Relaxed structures from a DFT study of these cases:
- a 2-atom Cu cluster on fluorinated α-Al2O3(0001), with 15.3 bridging F per nm²
- a single Cu adatom on fluorinated α-Al2O3(0001), with 15.3 bridging F per nm²
- a 3-atom Cu cluster on fluorinated α-Al2O3(0001), with 15.3 bridging F per nm²
- a 4-atom Cu cluster on fluorinated α-Al2O3(0001), with 15.3 bridging F per nm²
- a 5-atom Cu cluster on fluorinated α-Al2O3(0001), with 15.3 bridging F per nm²
- a 6-atom Cu cluster on fluorinated α-Al2O3(0001), with 15.3 bridging F per nm²

They can include metastable forms and reference structures, such as a clean host or a free molecule. Learned potentials proposed many of the starting structures, and made any amorphous part.

A slab (Al42Cu2F42O42), relaxed in rev-vdW-DF2 with the first 28 atoms held:
128
Lattice="12.5758 0 0 -6.2879 10.891 0 0 0 24.8" pbc="T T F"
F 10.911 0.64 2
F 1.388 1.123 2
F 3.873 1.349 2
F 6.419 2.195 2
F 9.472 2.679 2
F -0.618 2.905 2
F 1.928 3.751 2
F 4.981 4.235 2
F 7.466 4.461 2
F -2.564 5.307 2
F 0.489 5.791 2
F 2.975 6.017 2
F 5.521 6.863 2
F -4.002 7.347 2
F -1.516 7.573 2
F 1.03 8.419 2
F 4.082 8.903 2
F 6.568 9.129 2
F -3.462 9.975 2
F -0.409 10.458 2
F 2.077 10.684 2
Al 5.39 1.037 2.824
Al 0.899 2.593 2.824
Al 8.984 4.149 2.824
Al 4.492 5.705 2.824
Al 0.001 7.261 2.824
Al -4.49 8.817 2.824
Al 3.594 10.373 2.824
Al 2.696 0.519 3.176
Al 10.78 2.075 3.176
Al 6.289 3.631 3.176
Al 1.797 5.186 3.176
Al -2.694 6.742 3.176
Al 5.391 8.298 3.176
Al 0.899 9.854 3.176
O 4.28 0.075 4.09
O 6.779 0.556 4.09
O 9.604 0.924 4.089
O -0.212 1.631 4.089
O 2.287 2.113 4.089
O 5.112 2.479 4.088
O 7.873 3.187 4.089
O 10.372 3.668 4.089
O 0.621 4.036 4.089
O 3.381 4.744 4.089
O 5.88 5.224 4.089
O 8.706 5.592 4.089
O -1.109 6.299 4.089
O 1.389 6.78 4.09
O 4.214 7.148 4.089
O 6.975 7.855 4.089
O -3.102 8.336 4.089
O -0.276 8.704 4.089
O 2.483 9.411 4.09
O 4.982 9.892 4.089
O -4.767 10.26 4.089
Al 0.001 0 4.918
Al 8.085 1.556 4.919
Al 3.594 3.112 4.919
Al -0.898 4.668 4.918
Al 7.187 6.223 4.922
Al 2.696 7.779 4.917
Al -1.796 9.335 4.919
Al 5.39 1.037 5.456
Al 0.899 2.593 5.456
Al 8.983 4.15 5.456
Al 4.493 5.704 5.456
Al 0.002 7.261 5.456
Al -4.491 8.816 5.456
Al 3.594 10.373 5.456
O 8.361 0.112 6.288
O 11.187 0.485 6.287
O 1.113 0.961 6.288
O 3.868 1.667 6.287
O 6.697 2.039 6.286
O 9.197 2.518 6.288
O -0.621 3.224 6.289
O 2.205 3.594 6.289
O 4.705 4.07 6.284
O 7.464 4.78 6.287
O -2.284 5.152 6.286
O 0.216 5.629 6.288
O 2.972 6.336 6.288
O 5.798 6.708 6.286
O 8.3 7.183 6.287
O -1.52 7.891 6.287
O 1.308 8.263 6.287
O 3.808 8.74 6.287
O 6.564 9.45 6.284
O -3.184 9.818 6.288
O -0.684 10.296 6.288
Al 2.695 0.518 7.216
Al 10.779 2.075 7.215
Al 6.288 3.63 7.213
Al 1.798 5.186 7.215
Al -2.693 6.742 7.212
Al 5.392 8.3 7.21
Al 0.899 9.855 7.216
Al 0 0.001 7.537
Al 8.084 1.557 7.538
Al 3.595 3.11 7.537
Al -0.896 4.668 7.535
Al 7.185 6.224 7.546
Al 2.695 7.78 7.535
Al -1.797 9.335 7.538
F 7.042 0.405 8.38
F 9.603 1.231 8.381
F -0.476 1.481 8.38
F 2.549 1.961 8.379
F 5.113 2.78 8.377
F 7.61 3.038 8.378
F -1.939 3.518 8.382
F 0.622 4.34 8.38
F 3.119 4.59 8.381
F 6.131 5.07 8.368
F 8.711 5.885 8.374
F -1.371 6.147 8.38
F 1.656 6.628 8.382
F 4.214 7.452 8.383
F 6.713 7.714 8.37
F -2.839 8.181 8.38
F -0.277 9.008 8.381
F 2.22 9.258 8.381
F 5.242 9.741 8.378
F -4.77 10.563 8.379
F -2.271 10.814 8.38
Cu 5.822 6.557 11.479
Cu 7.904 5.826 11.631

A slab (Al42Cu2F42O42), relaxed in PBEsol with the first 28 atoms held:
128
Lattice="12.5758 0 0 -6.2879 10.891 0 0 0 24.8" pbc="T T F"
F 10.911 0.64 2
F 1.388 1.123 2
F 3.873 1.349 2
F 6.419 2.195 2
F 9.472 2.679 2
F -0.618 2.905 2
F 1.928 3.751 2
F 4.981 4.235 2
F 7.466 4.461 2
F -2.564 5.307 2
F 0.489 5.791 2
F 2.975 6.017 2
F 5.521 6.863 2
F -4.002 7.347 2
F -1.516 7.573 2
F 1.03 8.419 2
F 4.082 8.903 2
F 6.568 9.129 2
F -3.462 9.975 2
F -0.409 10.458 2
F 2.077 10.684 2
Al 5.39 1.037 2.824
Al 0.899 2.593 2.824
Al 8.984 4.149 2.824
Al 4.492 5.705 2.824
Al 0.001 7.261 2.824
Al -4.49 8.817 2.824
Al 3.594 10.373 2.824
Al 2.696 0.519 3.168
Al 10.78 2.075 3.168
Al 6.289 3.63 3.168
Al 1.797 5.185 3.167
Al -2.694 6.742 3.167
Al 5.391 8.298 3.167
Al 0.899 9.854 3.168
O 4.28 0.077 4.079
O 6.777 0.556 4.079
O 9.605 0.922 4.08
O -0.211 1.633 4.079
O 2.285 2.112 4.079
O 5.113 2.479 4.079
O 7.874 3.189 4.079
O 10.37 3.668 4.079
O 0.622 4.035 4.079
O 3.382 4.746 4.08
O 5.878 5.225 4.08
O 8.707 5.591 4.079
O -1.109 6.301 4.079
O 1.387 6.779 4.079
O 4.215 7.147 4.08
O 6.975 7.856 4.079
O -3.104 8.336 4.08
O -0.276 8.702 4.079
O 2.485 9.411 4.081
O 4.98 9.89 4.082
O -4.767 10.258 4.078
Al 0.002 0.002 4.904
Al 8.085 1.556 4.905
Al 3.593 3.111 4.906
Al -0.898 4.667 4.905
Al 7.188 6.223 4.904
Al 2.694 7.777 4.899
Al -1.795 9.337 4.905
Al 5.39 1.039 5.439
Al 0.899 2.594 5.44
Al 8.984 4.149 5.44
Al 4.491 5.703 5.438
Al -0.002 7.26 5.438
Al -4.486 8.817 5.436
Al 3.593 10.373 5.441
O 8.361 0.112 6.265
O 11.19 0.482 6.265
O 1.112 0.96 6.264
O 3.868 1.67 6.264
O 6.699 2.039 6.263
O 9.197 2.515 6.264
O -0.623 3.225 6.264
O 2.206 3.595 6.264
O 4.705 4.071 6.263
O 7.461 4.782 6.263
O -2.285 5.152 6.264
O 0.214 5.628 6.264
O 2.971 6.34 6.269
O 5.796 6.709 6.266
O 8.297 7.184 6.265
O -1.521 7.894 6.264
O 1.306 8.265 6.263
O 3.809 8.735 6.276
O 6.567 9.451 6.26
O -3.183 9.819 6.264
O -0.685 10.296 6.264
Al 2.695 0.52 7.192
Al 10.779 2.075 7.192
Al 6.288 3.628 7.191
Al 1.794 5.183 7.192
Al -2.694 6.743 7.193
Al 5.403 8.306 7.171
Al 0.895 9.86 7.192
Al 0.001 0.003 7.509
Al 8.086 1.558 7.509
Al 3.594 3.111 7.512
Al -0.899 4.668 7.509
Al 7.19 6.221 7.509
Al 2.676 7.782 7.499
Al -1.797 9.336 7.509
F 9.602 1.24 8.35
F 2.56 1.956 8.349
F 5.113 2.79 8.345
F 7.601 3.03 8.347
F -1.931 3.512 8.35
F 0.618 4.351 8.349
F 3.109 4.588 8.346
F 6.15 5.069 8.344
F 8.705 5.908 8.35
F -1.382 6.141 8.349
F 1.656 6.626 8.347
F 6.697 7.698 8.345
F -2.829 8.18 8.35
F -0.279 9.021 8.349
F 2.211 9.252 8.349
F 5.254 9.728 8.341
F -4.772 10.574 8.348
F -2.282 10.807 8.35
F 7.053 0.402 8.35
F -0.487 1.471 8.352
F 4.202 7.461 8.38
Cu 4.467 6.672 10.401
Cu 4.682 5.851 12.408

A slab (Al42Cu2F42O42), relaxed in rev-vdW-DF2 with the first 28 atoms held:
128
Lattice="12.5758 0 0 -6.2879 10.891 0 0 0 24.8" pbc="T T F"
F 10.911 0.64 2
F 1.388 1.123 2
F 3.873 1.349 2
F 6.419 2.195 2
F 9.472 2.679 2
F -0.618 2.905 2
F 1.928 3.751 2
F 4.981 4.235 2
F 7.466 4.461 2
F -2.564 5.307 2
F 0.489 5.791 2
F 2.975 6.017 2
F 5.521 6.863 2
F -4.002 7.347 2
F -1.516 7.573 2
F 1.03 8.419 2
F 4.082 8.903 2
F 6.568 9.129 2
F -3.462 9.975 2
F -0.409 10.458 2
F 2.077 10.684 2
Al 5.39 1.037 2.824
Al 0.899 2.593 2.824
Al 8.984 4.149 2.824
Al 4.492 5.705 2.824
Al 0.001 7.261 2.824
Al -4.49 8.817 2.824
Al 3.594 10.373 2.824
Al 2.696 0.519 3.177
Al 10.78 2.075 3.177
Al 6.289 3.63 3.177
Al 1.797 5.185 3.176
Al -2.694 6.742 3.176
Al 5.391 8.298 3.176
Al 0.899 9.854 3.177
O 4.279 0.077 4.089
O 6.779 0.556 4.09
O 9.605 0.924 4.09
O -0.212 1.632 4.09
O 2.286 2.112 4.09
O 5.113 2.48 4.09
O 7.873 3.188 4.09
O 10.371 3.667 4.09
O 0.622 4.036 4.09
O 3.381 4.745 4.091
O 5.879 5.224 4.09
O 8.707 5.592 4.089
O -1.11 6.3 4.09
O 1.388 6.778 4.089
O 4.215 7.148 4.09
O 6.974 7.855 4.09
O -3.102 8.335 4.09
O -0.276 8.703 4.09
O 2.484 9.411 4.091
O 4.981 9.89 4.092
O -4.767 10.259 4.089
Al 0.002 0.001 4.918
Al 8.085 1.556 4.919
Al 3.593 3.111 4.92
Al -0.898 4.667 4.919
Al 7.188 6.223 4.917
Al 2.695 7.778 4.913
Al -1.795 9.336 4.919
Al 5.39 1.039 5.457
Al 0.899 2.594 5.458
Al 8.984 4.149 5.458
Al 4.491 5.703 5.457
Al -0.002 7.26 5.457
Al -4.487 8.817 5.455
Al 3.594 10.373 5.458
O 8.36 0.111 6.286
O 11.189 0.484 6.286
O 1.114 0.96 6.286
O 3.867 1.668 6.285
O 6.698 2.041 6.285
O 9.199 2.515 6.285
O -0.624 3.224 6.285
O 2.206 3.597 6.285
O 4.707 4.071 6.285
O 7.46 4.781 6.284
O -2.285 5.153 6.285
O 0.216 5.627 6.285
O 2.97 6.337 6.288
O 5.796 6.709 6.287
O 8.299 7.184 6.286
O -1.522 7.892 6.285
O 1.306 8.267 6.282
O 3.81 8.736 6.293
O 6.566 9.449 6.282
O -3.183 9.821 6.285
O -0.683 10.296 6.285
Al 2.696 0.519 7.217
Al 10.779 2.075 7.217
Al 6.288 3.629 7.217
Al 1.795 5.184 7.216
Al -2.693 6.743 7.217
Al 5.4 8.305 7.199
Al 0.896 9.858 7.217
Al 0.001 0.003 7.539
Al 8.085 1.558 7.539
Al 3.594 3.111 7.541
Al -0.899 4.668 7.539
Al 7.19 6.222 7.538
Al 2.68 7.783 7.528
Al -1.797 9.336 7.538
F 7.04 0.407 8.379
F 9.604 1.226 8.378
F -0.475 1.479 8.38
F 2.547 1.961 8.378
F 5.114 2.782 8.378
F 7.612 3.038 8.377
F -1.943 3.517 8.378
F 0.62 4.338 8.378
F 3.119 4.594 8.377
F 6.141 5.074 8.376
F 8.707 5.895 8.378
F -1.371 6.149 8.378
F 1.648 6.63 8.377
F 4.205 7.446 8.399
F 6.705 7.703 8.376
F -2.842 8.185 8.378
F -0.277 9.007 8.377
F 2.22 9.259 8.378
F 5.243 9.734 8.373
F -4.769 10.56 8.378
F -2.271 10.816 8.378
Cu 4.444 6.717 10.601
Cu 4.604 5.933 12.659

A slab (Al42Cu3F42O42, net moment 1 μB), relaxed in r2SCAN+rVV10 with the first 28 atoms held:
129
Lattice="12.5758 0 0 -6.2879 10.891 0 0 0 24.8" pbc="T T F"
F 10.911 0.64 2
F 1.388 1.123 2
F 3.873 1.349 2
F 6.419 2.195 2
F 9.472 2.679 2
F -0.618 2.905 2
F 1.928 3.751 2
F 4.981 4.235 2
F 7.466 4.461 2
F -2.564 5.307 2
F 0.489 5.791 2
F 2.975 6.017 2
F 5.521 6.863 2
F -4.002 7.347 2
F -1.516 7.573 2
F 1.03 8.419 2
F 4.082 8.903 2
F 6.568 9.129 2
F -3.462 9.975 2
F -0.409 10.458 2
F 2.077 10.684 2
Al 5.39 1.037 2.824
Al 0.899 2.593 2.824
Al 8.984 4.149 2.824
Al 4.492 5.705 2.824
Al 0.001 7.261 2.824
Al -4.49 8.817 2.824
Al 3.594 10.373 2.824
Al 2.695 0.52 3.154
Al 10.78 2.075 3.153
Al 6.288 3.631 3.154
Al 1.797 5.186 3.154
Al -2.695 6.741 3.153
Al 5.391 8.298 3.153
Al 0.9 9.854 3.152
O 4.28 0.076 4.068
O 6.778 0.554 4.069
O 9.605 0.924 4.065
O -0.212 1.633 4.066
O 2.287 2.112 4.066
O 5.114 2.479 4.067
O 7.872 3.189 4.066
O 10.37 3.668 4.066
O 0.622 4.036 4.066
O 3.381 4.745 4.067
O 5.879 5.224 4.067
O 8.706 5.591 4.067
O -1.111 6.301 4.069
O 1.388 6.78 4.067
O 4.216 7.148 4.066
O 6.974 7.856 4.067
O -3.103 8.333 4.067
O -0.276 8.703 4.067
O 2.482 9.411 4.067
O 4.981 9.891 4.067
O -4.767 10.259 4.066
Al 0.002 0.002 4.883
Al 8.086 1.559 4.881
Al 3.594 3.112 4.884
Al -0.899 4.666 4.884
Al 7.186 6.223 4.884
Al 2.698 7.778 4.879
Al -1.798 9.334 4.877
Al 5.389 1.039 5.427
Al 0.898 2.595 5.426
Al 8.982 4.151 5.428
Al 4.492 5.705 5.428
Al -0.002 7.257 5.424
Al -4.494 8.815 5.426
Al 3.6 10.373 5.423
O 8.367 0.116 6.236
O 11.189 0.483 6.241
O 1.111 0.962 6.239
O 3.869 1.67 6.24
O 6.697 2.035 6.244
O 9.197 2.518 6.242
O -0.622 3.226 6.241
O 2.205 3.595 6.242
O 4.705 4.073 6.242
O 7.461 4.78 6.242
O -2.286 5.151 6.242
O 0.214 5.629 6.242
O 2.97 6.338 6.241
O 5.797 6.707 6.242
O 8.298 7.184 6.242
O -1.516 7.895 6.25
O 1.302 8.262 6.242
O 3.803 8.742 6.244
O 6.564 9.448 6.241
O -3.186 9.82 6.237
O -0.683 10.291 6.247
Al 0.912 9.86 7.126
Al 2.69 0.526 7.163
Al 10.781 2.075 7.166
Al 6.286 3.631 7.168
Al 1.796 5.185 7.165
Al -2.697 6.738 7.169
Al 5.391 8.299 7.167
Al 0.001 0 7.481
Al 8.087 1.563 7.481
Al 3.594 3.114 7.482
Al -0.898 4.668 7.481
Al 7.185 6.223 7.482
Al 2.696 7.777 7.478
Al -1.818 9.335 7.47
F 7.05 0.391 8.297
F 9.599 1.237 8.308
F -0.484 1.47 8.31
F 2.561 1.96 8.309
F 5.108 2.796 8.31
F 7.598 3.026 8.313
F -1.929 3.513 8.31
F 0.617 4.354 8.311
F 3.109 4.585 8.309
F 6.153 5.07 8.31
F 8.7 5.905 8.311
F -1.381 6.139 8.311
F 1.661 6.629 8.31
F 4.207 7.468 8.313
F 6.701 7.694 8.31
F -2.832 8.18 8.307
F -0.287 9.037 8.347
F 2.193 9.248 8.308
F 5.256 9.738 8.31
F -4.77 10.577 8.307
F -2.277 10.812 8.299
Cu -0.351 9.847 10.377
Cu -1.86 9.474 12.014
Cu 6.017 0.325 12.143

A slab (Al42Cu3F42O42, net moment 1 μB), relaxed in r2SCAN+rVV10 with the first 28 atoms held:
129
Lattice="12.5758 0 0 -6.2879 10.891 0 0 0 24.8" pbc="T T F"
F 10.911 0.64 2
F 1.388 1.123 2
F 3.873 1.349 2
F 6.419 2.195 2
F 9.472 2.679 2
F -0.618 2.905 2
F 1.928 3.751 2
F 4.981 4.235 2
F 7.466 4.461 2
F -2.564 5.307 2
F 0.489 5.791 2
F 2.975 6.017 2
F 5.521 6.863 2
F -4.002 7.347 2
F -1.516 7.573 2
F 1.03 8.419 2
F 4.082 8.903 2
F 6.568 9.129 2
F -3.462 9.975 2
F -0.409 10.458 2
F 2.077 10.684 2
Al 5.39 1.037 2.824
Al 0.899 2.593 2.824
Al 8.984 4.149 2.824
Al 4.492 5.705 2.824
Al 0.001 7.261 2.824
Al -4.49 8.817 2.824
Al 3.594 10.373 2.824
Al 2.696 0.519 3.15
Al 10.78 2.075 3.15
Al 6.289 3.63 3.15
Al 1.797 5.186 3.15
Al 5.39 8.298 3.15
Al -2.694 6.742 3.15
Al 0.9 9.854 3.15
O 4.28 0.076 4.066
O 6.778 0.556 4.066
O 9.605 0.923 4.066
O -0.211 1.633 4.066
O 2.286 2.112 4.065
O 5.113 2.479 4.065
O 7.873 3.188 4.066
O 10.371 3.668 4.065
O 0.622 4.035 4.066
O 3.381 4.744 4.066
O 5.879 5.224 4.066
O 8.706 5.591 4.065
O -1.109 6.3 4.065
O 1.388 6.779 4.065
O 4.215 7.147 4.065
O 6.975 7.856 4.065
O -3.103 8.336 4.065
O -0.276 8.703 4.065
O 2.484 9.412 4.065
O 4.981 9.892 4.066
O -4.767 10.259 4.066
Al 0 0 4.881
Al 8.086 1.556 4.882
Al 3.594 3.112 4.879
Al -0.899 4.668 4.881
Al 7.187 6.224 4.881
Al 2.696 7.779 4.881
Al -1.795 9.335 4.882
Al 5.391 1.037 5.424
Al 0.897 2.596 5.423
Al 8.982 4.148 5.425
Al 4.493 5.705 5.425
Al 0.001 7.261 5.425
Al -4.49 8.816 5.425
Al 3.595 10.372 5.425
O 8.363 0.113 6.24
O 11.19 0.483 6.242
O 1.112 0.964 6.241
O 3.869 1.671 6.239
O 6.697 2.038 6.242
O 9.196 2.517 6.242
O -0.621 3.225 6.242
O 2.205 3.594 6.243
O 4.705 4.073 6.242
O 7.463 4.78 6.241
O -2.285 5.149 6.24
O 0.214 5.629 6.242
O 2.972 6.336 6.242
O 5.799 6.706 6.242
O 8.297 7.183 6.239
O -1.52 7.892 6.239
O 1.31 8.261 6.239
O 3.809 8.74 6.242
O 6.567 9.45 6.243
O -3.183 9.819 6.242
O -0.685 10.296 6.242
Al 2.693 0.521 7.151
Al 10.78 2.075 7.166
Al 6.29 3.63 7.166
Al 1.797 5.188 7.165
Al -2.696 6.74 7.161
Al 5.392 8.298 7.166
Al 0.901 9.854 7.162
Al 0.001 0 7.477
Al 8.085 1.555 7.479
Al 3.595 3.115 7.472
Al -0.898 4.669 7.477
Al 7.187 6.223 7.478
Al 2.697 7.78 7.476
Al -1.794 9.332 7.481
F 7.052 0.399 8.307
F 9.601 1.241 8.312
F -0.483 1.47 8.313
F 2.571 1.956 8.318
F 5.106 2.795 8.312
F 7.598 3.025 8.313
F -1.928 3.514 8.312
F 0.617 4.354 8.313
F 3.108 4.581 8.313
F 6.156 5.068 8.312
F 8.703 5.906 8.309
F -1.384 6.139 8.312
F 1.666 6.626 8.313
F 4.211 7.465 8.313
F 6.703 7.694 8.31
F -2.836 8.18 8.3
F -0.274 9.007 8.302
F 2.212 9.249 8.311
F 5.261 9.737 8.314
F -4.767 10.583 8.311
F -2.277 10.818 8.303
Cu -2.242 10.74 11.038
Cu -2.446 8.521 11.413
Cu -0.323 9.651 11.392

A slab (Al42Cu3F42O42, net moment 1 μB), relaxed in r2SCAN+rVV10 with the first 28 atoms held:
129
Lattice="12.5758 0 0 -6.2879 10.891 0 0 0 24.8" pbc="T T F"
F 10.911 0.64 2
F 1.388 1.123 2
F 3.873 1.349 2
F 6.419 2.195 2
F 9.472 2.679 2
F -0.618 2.905 2
F 1.928 3.751 2
F 4.981 4.235 2
F 7.466 4.461 2
F -2.564 5.307 2
F 0.489 5.791 2
F 2.975 6.017 2
F 5.521 6.863 2
F -4.002 7.347 2
F -1.516 7.573 2
F 1.03 8.419 2
F 4.082 8.903 2
F 6.568 9.129 2
F -3.462 9.975 2
F -0.409 10.458 2
F 2.077 10.684 2
Al 5.39 1.037 2.824
Al 0.899 2.593 2.824
Al 8.984 4.149 2.824
Al 4.492 5.705 2.824
Al 0.001 7.261 2.824
Al -4.49 8.817 2.824
Al 3.594 10.373 2.824
Al 6.289 3.63 3.15
Al 1.797 5.186 3.15
Al 5.39 8.298 3.15
Al 2.696 0.519 3.15
Al 10.78 2.075 3.15
Al -2.694 6.742 3.15
Al 0.899 9.854 3.15
O 4.28 0.076 4.066
O 6.777 0.556 4.065
O 9.605 0.924 4.066
O -0.211 1.632 4.066
O 2.286 2.112 4.066
O 5.113 2.479 4.065
O 7.874 3.189 4.066
O 10.371 3.668 4.066
O 0.622 4.035 4.066
O 3.382 4.744 4.065
O 5.88 5.224 4.065
O 8.707 5.591 4.066
O -1.11 6.3 4.066
O 1.388 6.78 4.065
O 4.215 7.147 4.065
O 6.975 7.856 4.066
O -3.103 8.336 4.066
O -0.277 8.703 4.066
O 2.484 9.412 4.066
O 4.981 9.892 4.066
O -4.768 10.258 4.065
Al 0.001 0 4.88
Al 8.085 1.556 4.882
Al 3.594 3.112 4.882
Al -0.897 4.668 4.881
Al 7.188 6.223 4.88
Al 2.696 7.78 4.881
Al -1.796 9.335 4.883
Al 5.39 1.037 5.425
Al 0.899 2.593 5.424
Al 8.985 4.148 5.424
Al 4.492 5.705 5.424
Al 0.001 7.262 5.425
Al -4.491 8.816 5.424
Al 3.593 10.372 5.425
O 8.362 0.113 6.242
O 11.189 0.482 6.243
O 1.111 0.959 6.239
O 3.869 1.67 6.242
O 6.7 2.037 6.238
O 9.198 2.517 6.242
O -0.62 3.224 6.242
O 2.206 3.594 6.24
O 4.707 4.073 6.239
O 7.464 4.781 6.241
O -2.285 5.149 6.243
O 0.214 5.628 6.241
O 2.972 6.339 6.239
O 5.799 6.704 6.244
O 8.298 7.184 6.242
O -1.519 7.892 6.243
O 1.307 8.263 6.241
O 3.808 8.741 6.242
O 6.565 9.447 6.243
O -3.185 9.816 6.241
O -0.685 10.296 6.242
Al 2.694 0.517 7.16
Al 10.78 2.075 7.165
Al 6.292 3.629 7.156
Al 1.798 5.189 7.161
Al -2.693 6.742 7.166
Al 5.389 8.297 7.165
Al 0.898 9.854 7.167
Al 8.086 1.555 7.478
Al 3.594 3.113 7.479
Al -0.896 4.668 7.477
Al 7.187 6.224 7.474
Al 2.694 7.78 7.477
Al -1.796 9.336 7.48
Al -6.288 10.889 7.475
F 7.054 0.402 8.31
F 9.602 1.242 8.313
F -0.482 1.468 8.314
F 2.55 1.959 8.305
F 5.118 2.792 8.298
F 7.601 3.027 8.31
F -1.924 3.512 8.314
F 0.621 4.351 8.312
F 3.116 4.592 8.3
F 6.158 5.066 8.317
F 8.701 5.909 8.313
F -1.382 6.136 8.313
F 1.663 6.625 8.309
F 4.21 7.463 8.312
F 6.701 7.69 8.314
F -2.826 8.18 8.313
F -0.281 9.021 8.313
F 2.211 9.249 8.312
F 5.26 9.736 8.314
F -4.774 10.578 8.313
F -2.285 10.808 8.308
Cu 2.725 2.654 11.231
Cu 4.671 3.701 11.235
Cu 4.697 1.377 11.31

A slab (Al42Cu3F42O42, net moment 1 μB), relaxed in r2SCAN+rVV10 with the first 28 atoms held:
129
Lattice="12.5758 0 0 -6.2879 10.891 0 0 0 24.8" pbc="T T F"
F 10.911 0.64 2
F 1.388 1.123 2
F 3.873 1.349 2
F 6.419 2.195 2
F 9.472 2.679 2
F -0.618 2.905 2
F 1.928 3.751 2
F 4.981 4.235 2
F 7.466 4.461 2
F -2.564 5.307 2
F 0.489 5.791 2
F 2.975 6.017 2
F 5.521 6.863 2
F -4.002 7.347 2
F -1.516 7.573 2
F 1.03 8.419 2
F 4.082 8.903 2
F 6.568 9.129 2
F -3.462 9.975 2
F -0.409 10.458 2
F 2.077 10.684 2
Al 5.39 1.037 2.824
Al 0.899 2.593 2.824
Al 8.984 4.149 2.824
Al 4.492 5.705 2.824
Al 0.001 7.261 2.824
Al -4.49 8.817 2.824
Al 3.594 10.373 2.824
Al 6.288 3.63 3.15
Al 5.39 8.3 3.15
Al 2.695 0.519 3.151
Al 10.781 2.075 3.151
Al 1.797 5.186 3.151
Al -2.693 6.743 3.151
Al 0.899 9.853 3.151
O 4.28 0.075 4.065
O 6.778 0.556 4.063
O 9.605 0.924 4.065
O -0.211 1.632 4.065
O 2.287 2.111 4.064
O 5.113 2.48 4.065
O 7.872 3.189 4.067
O 10.371 3.669 4.065
O 0.622 4.035 4.064
O 3.383 4.744 4.065
O 5.881 5.224 4.065
O 8.705 5.591 4.067
O -1.11 6.299 4.064
O 1.389 6.78 4.064
O 4.216 7.147 4.066
O 6.974 7.856 4.064
O -3.103 8.336 4.065
O -0.276 8.703 4.064
O 2.484 9.411 4.065
O 4.982 9.892 4.065
O -4.768 10.259 4.066
Al 0.001 0.001 4.883
Al 8.086 1.554 4.88
Al 3.592 3.111 4.881
Al -0.897 4.668 4.882
Al 7.186 6.227 4.873
Al 2.695 7.78 4.884
Al -1.795 9.333 4.882
Al 5.388 1.032 5.421
Al 0.899 2.593 5.425
Al 8.985 4.149 5.426
Al 4.49 5.707 5.423
Al 0.003 7.261 5.425
Al -4.489 8.82 5.424
Al 3.595 10.372 5.426
O 8.363 0.114 6.241
O 11.189 0.482 6.241
O 1.113 0.961 6.241
O 3.874 1.671 6.243
O 6.697 2.032 6.235
O 9.195 2.517 6.242
O -0.621 3.225 6.24
O 2.208 3.594 6.238
O 4.71 4.076 6.241
O -2.286 5.15 6.241
O 0.213 5.628 6.239
O 2.973 6.338 6.239
O 5.802 6.703 6.245
O 8.302 7.185 6.237
O -1.517 7.893 6.24
O 1.309 8.262 6.24
O 3.808 8.74 6.242
O 6.566 9.447 6.241
O -3.182 9.818 6.241
O -0.683 10.295 6.24
O 7.459 4.782 6.251
Al 6.289 3.614 7.133
Al 2.696 0.518 7.166
Al 10.781 2.075 7.165
Al 1.796 5.189 7.162
Al -2.686 6.742 7.164
Al 5.389 8.301 7.163
Al 0.9 9.853 7.164
Al 0.002 0.001 7.479
Al 8.089 1.555 7.478
Al 3.589 3.112 7.478
Al -0.895 4.666 7.479
Al 7.202 6.24 7.461
Al 2.695 7.779 7.482
Al -1.794 9.336 7.478
F 7.053 0.404 8.306
F 9.601 1.243 8.31
F -0.484 1.471 8.308
F 2.563 1.956 8.308
F 5.116 2.813 8.307
F 7.592 3.034 8.298
F -1.929 3.513 8.307
F 0.622 4.348 8.303
F 3.117 4.592 8.293
F 6.15 5.085 8.329
F 8.703 5.907 8.305
F -1.38 6.137 8.308
F 1.659 6.626 8.303
F 4.216 7.459 8.306
F 6.703 7.692 8.31
F -2.826 8.18 8.306
F -0.278 9.021 8.307
F 2.213 9.252 8.307
F 5.259 9.736 8.308
F -4.77 10.574 8.307
F -2.278 10.807 8.307
Cu 5.463 5.163 10.359
Cu 3.68 5.113 11.768
Cu 5.903 5.37 12.544
